Relaxed structures: amorphous Ge62Ti22Hf10Te6 oxide

A learned potential made each cell by melting and quenching, and DFT then relaxed it at 0 K.

A cell of the glass, with its volume free (Ge21Hf3O66Te2Ti7), relaxed in r2SCAN+rVV10:
99
Lattice="11.0857 0 0 0 11.0857 0 0 0 11.0857" pbc="T T T"
Ge 6.894 10.059 0.026
Ge 5.251 1.815 0.282
O 5.474 9.079 0.283
O 10.298 10.592 0.3
O 1.62 6.462 0.373
O 2.374 9.214 0.742
Ti 0.456 2.666 0.793
O 3.975 3.905 0.798
O 8.209 4.358 0.856
Ge 6.719 5.299 0.933
O 4.151 6.934 1.282
O 8.095 1.814 1.407
Ge 2.541 7.606 1.419
O 1.065 1.083 1.495
O 1.418 4.191 1.454
O 7.024 6.927 1.537
Ge 5.595 7.93 1.612
O 7.629 10.025 1.596
Ge 10.988 10.936 1.887
O 5.259 1.967 2.069
Ge 8.694 3.242 2.211
O 10.422 3.224 2.257
O 5.854 4.711 2.372
O 0.357 9.441 2.656
Te 4.478 3.521 2.875
O 9.823 0.546 2.984
O 10.634 6.022 3.019
O 2.247 7.735 3.12
Ti 8.149 10.948 3.059
O 5.524 8.643 3.219
Ti 0.363 4.63 3.296
O 8.02 3.692 3.725
O 7.155 0.962 4.081
Ge 1.317 9.187 4.105
O 8.568 9.491 4.092
O 2.7 10.3 4.126
O 1.938 5.071 4.247
O 4.215 6.375 4.438
O 5.388 3.121 4.556
Ge 7.061 2.587 4.699
Ge 5.324 7.699 4.691
O 10.696 3.633 4.757
Ge 2.47 6.614 4.768
O 1.319 7.89 5.299
O 6.779 6.98 5.357
O 0.138 10.192 5.362
Ge 9.522 9.62 5.529
Ge 3.476 10.694 5.65
O 2.651 1.286 5.814
O 4.362 8.722 5.78
O 5.109 0.139 6.002
O 7.793 2.693 6.279
O 8.82 11.023 6.328
Ge 10.892 3.489 6.425
O 9.39 8.076 6.363
O 2.72 6.521 6.737
Ge 7.724 7.591 6.709
O 1.533 3.761 6.838
O 10.489 1.839 6.963
O 6.997 9.143 7.011
O 2.485 10.009 6.997
Ge 3.06 2.398 7.142
O 3.896 3.972 7.103
Hf 0.799 0.13 7.202
Ti 8.496 1.345 7.316
O 10.191 4.869 7.265
Ge 5.957 10.509 7.406
Hf 3.824 8.227 7.727
Ti 2.475 5.093 7.764
O 7.837 6.315 7.931
O 6.868 0.774 7.964
O 5.1 6.714 8.102
O 1.663 1.695 8.184
O 10.636 10.134 8.195
O 4.055 1.717 8.512
O 4.844 9.745 8.501
Ge 9.099 5.218 8.563
Te 5.513 5.012 8.833
O 8.259 3.771 9.033
O 1.241 5.435 9.164
O 2.565 8.074 9.226
O 9.024 0.934 9.263
O 3.664 4.964 9.432
O 1.706 10.889 9.609
Ge 2.735 1.33 9.676
Ti 9.653 10.331 9.73
O 9.83 6.086 9.937
O 8.036 9.497 9.903
Ge 0.395 6.66 10.09
O 0.155 8.419 10.15
Ge 1.761 9.259 10.197
O 6.107 5.831 10.448
Hf 8.158 2.36 10.497
O 1.918 2.817 10.461
O 6.149 3.117 10.604
O 6.544 0.669 10.761
O 10.155 2.702 10.816
O 3.771 0.955 11.068
Ti 2.557 4.478 11.084

A cell of the glass, with its volume free (Ge20Hf4O66Te2Ti7), relaxed in r2SCAN+rVV10:
99
Lattice="11.3092 0 0 0 11.3092 0 0 0 11.3092" pbc="T T T"
Ge 2.57 0.364 0.01
O 9.38 2.125 0.162
O 2.99 3.704 0.504
Ge 4.548 9.34 0.509
O 6.041 10.287 0.52
O 10.34 10.669 0.571
O 6.581 3.084 0.676
O 7.898 8.706 0.809
Hf 10.027 8.708 0.872
Ge 2.746 5.346 1
O 3.264 10.405 1.046
O 1.39 1.148 1.068
O 5.156 8.27 1.751
O 1.224 5.496 1.874
O 3.923 5.978 2.075
Ge 6.468 3.779 2.277
O 9.701 7.252 2.315
Ti 6.917 9.548 2.322
O 10.623 3.396 2.401
O 6.624 5.524 2.398
O 11.251 9.389 2.564
Ge 1.37 1.386 2.782
O 4.896 3.323 2.761
O 8.531 10.183 2.758
Ti 5.354 6.743 2.865
Ge 0.617 4.338 3.013
O 7.859 3.204 3.152
O 2.708 9.057 3.214
O 5.524 10.491 3.163
O 1.829 3.034 3.318
O 7.037 7.921 3.351
O 2.913 0.836 3.537
O 11.15 0.951 3.514
Ti 9.453 2.551 3.607
Ge 8.674 7.339 3.687
Te 1.056 8.285 3.709
Ti 3.821 10.462 3.695
Hf 10.103 10.572 4.086
O 8.627 0.925 4.277
Hf 3.882 2.725 4.341
O 0.342 5.317 4.444
O 4.922 6.841 4.641
O 8.805 5.92 4.735
O 9.142 8.717 4.728
O 5.659 1.762 4.789
O 3.355 4.609 4.757
O 0.566 9.545 4.998
O 9.882 3.421 5.061
Ge 7.132 1.056 5.318
O 3.86 10.247 5.433
Ge 3.706 6.046 5.636
Te 10.282 5.287 5.789
O 2.381 7.219 5.812
O 6.917 10.678 5.812
O 10.976 7.126 6.096
O 9.725 10.697 6.137
Ti 8.344 9.618 6.192
O 3.446 2.401 6.26
O 7.835 1.89 6.698
Ti 1.079 7.818 7.044
Ge 3.659 9.958 7.138
O 1.235 0.852 7.19
O 4.095 5.585 7.296
O 6.714 4.422 7.483
O 8.233 8.393 7.501
O 4.626 8.537 7.485
O 2.003 9.474 7.503
Ti 2.804 1.592 7.65
Ge 7.798 3.091 7.914
O 3.941 0.14 7.973
O 10.987 8.931 8.121
O 9.443 3.733 8.202
Ge 5.359 5.092 8.379
Hf 0.52 10.825 8.419
O 1.305 6.787 8.481
O 9.644 6.423 8.685
Ge 9.505 8.144 8.651
O 2.518 2.797 9.024
Ge 5.258 8.167 9.064
O 10.372 0.52 9.237
O 5.881 6.555 9.213
O 6.537 9.307 9.289
O 7.302 2.397 9.428
Ge 9.769 4.887 9.508
O 4.933 4.027 9.704
O 1.733 11.02 9.958
O 9.125 8.944 10.141
O 0.08 4.907 10.172
Ge 0.922 6.474 10.172
Ge 3.635 3.035 10.331
O 4.074 8.596 10.315
O 7.948 0.071 10.553
O 8.521 4.675 10.708
Ge 7.452 9.733 10.696
Ge 9.622 0.505 10.798
O 3.941 1.382 10.899
Ge 7.947 3.007 10.938
O 2.52 6.303 10.868
O 0.014 7.676 11.051

A cell of the glass, with its volume free (Ge21Hf3O68Te2Ti8), relaxed in r2SCAN+rVV10:
102
Lattice="11.4747 0 0 0 11.4747 0 0 0 11.4747" pbc="T T T"
Ti 7.803 7.028 0.036
Ti 8.12 10.496 0.031
Ge 5.174 9.097 0.059
Ge 1.727 3.989 0.206
O 10.035 6.056 0.192
O 8.576 8.706 0.193
O 4.186 0.731 0.286
O 6.387 10.338 0.351
O 8.248 2.792 0.615
O 0.331 8.335 0.591
O 11.084 1.583 0.752
Ge 0.183 10.049 0.974
O 1.654 5.435 1.229
Ge 3.142 6.391 1.201
O 8.605 0.139 1.303
O 1.95 2.637 1.255
O 1.928 10.326 1.343
O 4.673 5.702 1.616
O 4.415 8.911 1.64
O 8.021 6.266 1.694
Hf 9.507 1.892 1.825
O 5.294 2.851 1.8
Ge 4.622 1.216 1.87
Ti 9.728 5.604 2.028
O 10.179 3.928 2.059
Ge 2.904 9.323 2.419
O 10.827 10.689 2.403
O 2.504 7.475 2.546
Ge 4.807 4.283 2.649
O 5.665 0.181 2.838
Ge 2.288 2.676 2.962
O 3.303 1.265 3.079
O 11.021 6.529 3.091
O 3.203 4.123 3.373
Ge 1.012 7.206 3.61
O 1 8.971 3.653
O 9.436 2.062 3.892
O 3.447 9.982 3.928
O 0.937 2.551 4.034
O 5.866 4.556 3.971
O 8.724 4.876 4.046
Ge 11.36 10.296 4.019
Ge 4.988 10.806 4.217
O 7.3 7.211 4.468
Ge 7.197 5.481 4.626
O 6.285 9.717 4.642
O 0.967 11.375 4.839
Te 9.999 3.531 4.928
O 4.57 7.428 4.978
O 9.989 9.904 4.99
O 1.693 6.6 5.077
Ge 6.131 8.157 5.365
Ge 1.027 1.51 5.486
O 4.649 0.145 5.713
Ge 3.215 6.861 5.948
O 11.043 2.075 6.26
O 6.694 5.235 6.288
O 2.464 1.807 6.353
O 8.877 3.283 6.409
O 3.594 5.241 6.434
O 5.064 2.608 6.664
Ge 10.336 9.824 6.733
Ti 5.147 4.376 6.798
O 0.529 9.278 6.793
Ti 4.026 1.127 7.063
O 6.423 8.217 7.11
O 3.034 8.022 7.231
O 9.272 8.543 7.253
O 7.751 0.751 7.39
O 10.251 11.299 7.575
Hf 9.498 1.694 7.698
Ti 2.035 9.449 7.773
O 2.856 11.054 7.939
Ge 7.8 8.465 8.176
O 5.218 0.252 8.608
O 5.25 4.595 8.599
Ge 6.917 0.036 8.699
Te 7.997 5.108 8.826
O 9.922 5.059 8.905
O 3.576 2.056 8.983
O 8.158 3.044 9.044
O 7.489 9.884 9.178
O 8.078 7.182 9.322
O 10.452 1.702 9.441
O 1.478 9.204 9.48
Ti 4.426 3.431 9.747
O 0.653 6.477 9.782
Hf 3.464 0.144 9.987
O 7.693 0.671 10.222
Ge 10.896 5.358 10.322
O 4.119 9.739 10.324
O 1.587 0.633 10.373
Ge 11.383 0.903 10.645
Ge 7.526 2.449 10.594
O 5.816 2.703 10.586
O 7.605 5.133 10.639
Ti 1.378 7.863 10.641
O 0.304 3.878 10.696
O 3.219 4.284 10.832
O 10.787 10.699 11.054
O 3.057 7.363 11.253
O 6.079 7.606 11.327

A cell of the glass, with its volume free (Ge21Hf3O66Te2Ti7), relaxed in r2SCAN+rVV10:
99
Lattice="11.447 0 0 0 11.447 0 0 0 11.447" pbc="T T T"
O 7.682 6.499 0.041
O 2.055 8.537 0.134
O 3.89 0.108 0.308
O 7.779 0.369 0.33
O 10.727 2.067 0.441
O 7.971 3.063 0.363
O 6.001 9.637 0.404
Ge 6.789 1.756 0.651
Ge 9.697 3.395 0.73
O 8.724 9.071 0.815
Ge 2.057 6.946 0.877
Ge 11.003 0.398 1.001
Ge 7.478 10.279 1.149
Ge 8.133 7.52 1.368
O 1.182 0.222 1.546
Ti 2.932 0.578 1.816
O 3.51 6.687 1.841
O 0.577 6.85 1.795
O 6.751 4.798 1.924
O 5.858 1.683 2.115
O 3.007 2.362 2.22
O 9.955 0.049 2.319
O 0.673 4.058 2.32
O 9.226 6.418 2.311
O 9.54 3.94 2.447
Ti 11.084 5.518 2.558
O 7.006 7.791 2.647
Ge 8.147 5.037 2.887
O 7.41 10.559 2.871
Ti 1.978 3.272 3.348
O 3.433 11.191 3.274
Ge 3.564 6.282 3.543
Ge 6.319 1.833 3.817
O 2.909 4.708 3.942
O 8.021 1.599 3.962
Hf 9.13 11.404 4.111
O 11.287 5.855 4.287
O 5.121 6.418 4.285
O 2.456 7.409 4.307
Hf 6.995 8.977 4.258
O 6.018 3.452 4.419
O 9.323 9.25 4.383
O 5.091 9.533 4.384
O 8.119 5.226 4.597
O 1.463 2.118 4.668
O 5.233 0.965 4.862
Ti 1.033 6.861 5.241
Te 4.12 10.909 5.174
O 10.6 0.546 5.297
O 7.578 10.605 5.484
Ge 7.076 4.2 5.602
O 0.333 8.466 5.651
Ge 0.317 1.694 5.942
O 6.725 7.881 5.886
Ge 10.095 8.778 5.894
Ge 5.495 6.696 6.002
O 10.966 3.233 6.296
O 8.168 3.16 6.459
O 6.118 5.194 6.664
O 1.61 5.927 6.679
O 9.21 7.445 6.67
O 5.188 10.789 6.921
O 4.142 7.209 6.974
Ge 6.913 10.681 7.13
O 9.93 9.736 7.425
O 1.045 1.172 7.476
O 7.954 0.493 7.789
Ge 2.867 6.347 7.81
Ge 7.976 2.22 7.927
Ti 10.71 3.72 8.019
Ge 8.794 8.464 8.094
O 7.268 9.318 8.212
O 6.347 2.656 8.392
O 10.067 5.343 8.427
O 3.736 1.714 8.522
O 3.392 4.928 8.663
O 9.474 2.529 8.791
O 0.855 3.579 8.816
O 2.143 7.427 8.955
Ti 2.028 2.208 9.108
O 1.064 9.829 9.111
Te 11.334 11.293 9.242
Ge 5.234 1.746 9.368
O 7.64 4.848 9.642
O 9.144 7.644 9.564
O 5.804 0.126 9.747
O 3.955 9.469 9.74
Ti 9.12 5.803 9.901
Ge 2.324 8.867 9.879
O 1.197 0.905 10.096
Ge 3.197 4.729 10.417
O 2.811 3.048 10.578
Ge 4.881 10.495 10.804
O 5.669 2.575 10.968
O 4.729 5.261 11.038
O 10.666 10.858 11.012
O 1.919 5.668 11.146
Hf 6.569 4.774 11.334
O 10.048 4.859 11.31

A cell of the glass, with its volume free (Ge20Hf4O66Te2Ti7), relaxed in r2SCAN+rVV10:
99
Lattice="11.1574 0 0 0 11.1574 0 0 0 11.1574" pbc="T T T"
Ge 6.27 10.769 0.182
O 0.23 1.095 0.273
O 10.54 3.876 0.395
O 1.729 3.975 0.367
Ti 9.004 7.594 0.405
O 7.11 6.475 0.479
Ge 5.861 7.707 0.456
O 1.986 9.896 0.487
Hf 0.404 5.69 0.636
O 7.482 0.698 0.805
Ge 8.884 3.407 0.833
O 10.586 8.594 0.754
Ge 1.342 0.168 1.281
O 4.655 4.876 1.371
O 2.588 1.307 1.523
O 9.724 6.196 1.551
O 7.96 8.623 1.605
O 7.569 4.087 1.726
Hf 3.357 3.101 1.785
O 5.545 10.328 1.764
O 9.409 2.101 1.897
O 5.487 7.592 2.21
Ge 8.151 1.027 2.404
Hf 6.398 5.48 2.435
O 0.843 6.19 2.506
O 4.826 2.231 2.71
O 0.543 10.703 2.73
Ti 5.124 9.37 3.133
O 8.757 10.707 3.104
O 2.127 3.528 3.273
Ge 8.02 8.149 3.295
Ti 10.446 6.135 3.407
O 3.401 9.353 3.398
O 7.936 6.42 3.497
Ge 10.307 10.068 3.533
O 9.777 8.372 3.609
O 7.291 1.732 3.735
O 10.472 4.321 3.664
Ge 5.586 1.501 4.067
O 5.433 4.89 4.068
Ge 0.73 3.498 4.28
O 6.765 8.845 4.342
O 5.347 10.953 4.389
O 0.166 1.902 4.758
O 2.432 7.483 4.788
O 10.906 6.643 5.14
Ge 2.781 9.224 5.12
O 2.311 10.969 5.116
O 10.63 10.444 5.216
Ge 0.762 0.464 5.531
O 5.156 2.387 5.514
Ge 5.213 4.125 5.597
O 1.168 4.496 5.697
Ge 1.19 7.103 5.969
O 4.218 9.17 6.144
Hf 6.048 9.813 6.067
O 1.281 8.844 6.502
O 3.786 4.567 6.559
O 6.713 0.374 6.723
O 6.487 4.689 6.66
O 2.156 2.238 6.752
Te 2.1 4.18 7.298
O 0.639 0.199 7.352
O 1.9 6.305 7.414
O 6.838 8.897 7.628
O 10.5 7.549 7.719
Ti 11.01 9.346 7.735
O 8.507 2.165 7.822
O 9.361 10.09 7.842
O 9.849 4.677 8.032
O 4.876 6.895 7.973
Ge 2.011 1.068 8.072
Ti 6.341 5.772 8.086
Ge 7.071 1.234 8.168
O 3.541 0.315 8.354
O 7.916 6.549 8.393
Ge 9.629 6.326 8.605
O 5.685 2.133 8.715
Ge 7.973 9.531 8.767
Ge 9.386 3.211 8.911
Te 3.335 7.163 9.033
O 11.01 2.617 9.189
O 0.624 9.402 9.337
O 3.174 5.32 9.435
O 7.304 11.084 9.444
Ti 4.239 1.555 9.649
O 2.161 1.95 9.637
O 5.973 4.794 9.553
O 8.603 8.538 10.035
O 8.32 3.204 10.318
O 10.101 6.342 10.296
O 6.093 9.142 10.642
Ge 0.742 2.646 10.74
Ti 4.576 4.813 10.662
O 4.49 6.951 10.722
O 4.835 0.401 10.782
O 1.564 7.129 10.818
O 4.135 3.05 10.863
Ge 0.865 8.748 10.951

A cell of the glass, with its volume free (Ge21Hf3O68Te2Ti8), relaxed in r2SCAN+rVV10:
102
Lattice="11.0471 0 0 0 11.0471 0 0 0 11.0471" pbc="T T T"
O 10.915 4.554 0.144
O 1.813 6.608 0.117
Ge 10.836 2.803 0.329
O 4.663 7.976 0.311
O 8.44 8.593 0.432
O 9.313 2.019 0.517
O 6.804 1.464 0.619
O 1.27 1.854 0.717
O 3.734 2.163 0.703
Ge 5.228 9.553 0.769
O 10.521 10.173 1.073
O 3.975 10.646 1.081
Ti 4.284 3.983 1.278
Ge 7.918 2.434 1.515
O 7.853 4.174 1.526
O 2.533 4.483 1.506
Ge 6.918 5.642 1.471
O 5.241 5.461 1.844
Ge 7.829 8.483 2.067
O 6.368 9.437 2.091
O 0.074 7.761 2.175
Hf 2.975 0.846 2.312
O 10.89 3.403 2.429
O 7.675 6.804 2.556
O 1.504 10.586 2.638
O 5.094 2.948 2.743
Ti 0.034 9.636 2.732
Ge 1.545 3.964 2.881
O 8.443 2.005 3.152
O 8.93 9.109 3.292
O 2.355 2.534 3.396
Ge 9.792 2.93 3.807
O 1.203 5.481 3.764
Te 10.823 6.791 3.783
O 3.982 0.377 3.897
O 3.738 4.888 4.22
O 3.132 7.878 4.188
O 6.587 4.602 4.271
O 10.279 10.742 4.265
Te 5.045 3.507 4.527
O 9.285 4.433 4.531
O 0.58 8.357 4.523
O 10.996 2.259 4.868
Ge 8.653 9.97 4.912
Ge 3.82 6.516 4.979
O 6.878 9.488 5.188
Ge 0.227 0.616 5.42
O 1.709 10.745 5.351
Ge 7.864 5.005 5.459
Ge 3.565 0.269 5.594
O 8.161 0.566 5.593
Ti 2.169 8.649 5.752
O 5.286 6.363 5.928
O 8.244 6.61 5.953
O 5.217 0.842 6.193
O 2.91 1.808 6.212
Ge 6.628 10.933 6.169
O 10.879 6.265 6.258
O 9.355 9.079 6.257
O 3.587 9.661 6.291
O 2.886 6.926 6.514
O 7.495 3.856 6.762
O 1.769 4.099 6.804
O 10.754 0.665 7.071
O 0.856 8.646 7.24
Ge 0.364 4.945 7.279
Hf 9.576 7.46 7.266
O 10.232 3.641 7.392
Ti 2.871 2.901 7.611
O 4.371 3.938 7.614
Ti 4.564 6.664 7.668
O 6.889 10.563 7.955
Ge 8.641 3.702 8.126
O 5.035 8.32 8.27
O 9.007 5.713 8.432
O 6.048 5.765 8.428
O 8.569 1.928 8.604
O 7.798 7.892 8.732
Ti 10.32 0.963 8.775
O 0.613 5.883 8.754
Ge 6.489 9.067 8.803
Ge 0.935 9.217 8.875
O 2.834 1.551 8.954
O 5.831 2.047 8.959
Ti 5.608 3.824 9.002
O 3.48 6.267 9.095
Ge 7.537 6.068 9.345
O 7.541 4.114 9.526
O 10.472 8.403 9.511
O 0.497 10.786 9.48
O 0.006 2.366 9.616
O 2.463 8.93 9.628
Hf 7.179 0.908 9.763
O 2.258 3.885 9.783
O 8.977 10.803 9.758
Ge 1.204 5.24 10.274
O 6.199 10.044 10.304
Ti 3.196 7.474 10.379
Ge 2.493 2.245 10.494
O 4.922 4.169 10.609
Ge 9.721 9.514 10.728
O 7.113 6.438 10.974
